Relaxed surfaces of W2B (I4/mcm)

Miller indices refer to the conventional cell with roughly a = 5.6 Å, c = 4.7 Å. A slab's termination, or an adsorbate's site, needn't be the most stable one. Unless it was free, the lattice is the bulk crystal's, which may come from another functional.

A (001) slab with O added as an adsorbate (16 B, 1 O and 32 W atoms), relaxed in RPBE with the first 24 atoms held:
49
Lattice="5.6051 5.6051 0 -5.6051 5.6051 0 0 0 23.1473" pbc="T T F"
B 0 0 6.597
B -2.803 2.803 6.597
B 2.803 2.803 6.597
B 0 5.605 6.597
W 0.968 1.834 7.334
W -0.968 3.771 7.334
W -3.771 4.637 7.334
W 1.834 4.637 7.334
W -1.834 6.573 7.334
W 3.771 6.573 7.334
W 0.968 7.439 7.334
W -0.968 9.376 7.334
B 0 0 8.522
B -2.803 2.803 8.522
B 2.803 2.803 8.522
B 0 5.605 8.522
W -0.953 1.849 9.723
W 0.953 3.756 9.723
W -1.849 4.652 9.723
W 3.756 4.652 9.723
W -3.756 6.558 9.723
W 1.849 6.558 9.723
W -0.953 7.454 9.723
W 0.953 9.361 9.723
B -0.004 0.004 10.903
B -0.004 5.598 10.905
B -2.795 2.811 10.994
B 2.802 2.808 10.996
W -3.801 4.664 12.146
W 1.83 4.672 12.128
W -1.832 6.549 12.124
W 3.798 6.552 12.143
W 0.95 7.432 12.119
W -0.939 9.402 12.145
W 0.938 1.818 12.156
W -0.939 3.783 12.157
B 2.789 2.813 13.229
B -2.785 2.811 13.262
B -0.003 5.622 13.453
B -5.589 5.601 13.677
W 1.873 6.599 14.423
W -1.004 7.531 14.422
W -1.12 1.828 14.529
W 1 3.722 14.465
W 3.684 4.536 14.473
W -1.89 4.643 14.493
W -3.655 6.647 14.466
W 1.092 9.286 14.482
O -0.684 3.538 15.68

A (001) slab (16 B and 32 W atoms), relaxed in RPBE with the first 24 atoms held:
48
Lattice="5.6051 5.6051 0 -5.6051 5.6051 0 0 0 23.1473" pbc="T T F"
B 0 0 6.597
B -2.803 2.803 6.597
B 2.803 2.803 6.597
B 0 5.605 6.597
W 0.968 1.834 7.334
W -0.968 3.771 7.334
W -3.771 4.637 7.334
W 1.834 4.637 7.334
W -1.834 6.573 7.334
W 3.771 6.573 7.334
W 0.968 7.439 7.334
W -0.968 9.376 7.334
B 0 0 8.522
B -2.803 2.803 8.522
B 2.803 2.803 8.522
B 0 5.605 8.522
W -0.953 1.849 9.723
W 0.953 3.756 9.723
W -1.849 4.652 9.723
W 3.756 4.652 9.723
W -3.756 6.558 9.723
W 1.849 6.558 9.723
W -0.953 7.454 9.723
W 0.953 9.361 9.723
B 0 0 10.898
B 0 5.605 10.899
B -2.803 2.803 10.992
B 2.802 2.802 10.991
W 0.944 1.81 12.144
W -0.942 3.789 12.137
W -3.795 4.661 12.145
W 1.816 4.663 12.137
W -1.816 6.547 12.137
W 3.795 6.549 12.144
W 0.942 7.421 12.137
W -0.944 9.4 12.144
B -2.802 2.802 13.236
B 2.803 2.802 13.236
B 0 0 13.613
B 0 5.605 13.562
W -1.049 1.913 14.47
W 1.018 3.697 14.454
W -1.908 4.587 14.454
W 3.692 4.555 14.47
W 1.908 6.623 14.454
W -3.692 6.655 14.47
W -1.018 7.513 14.453
W 1.05 9.297 14.47
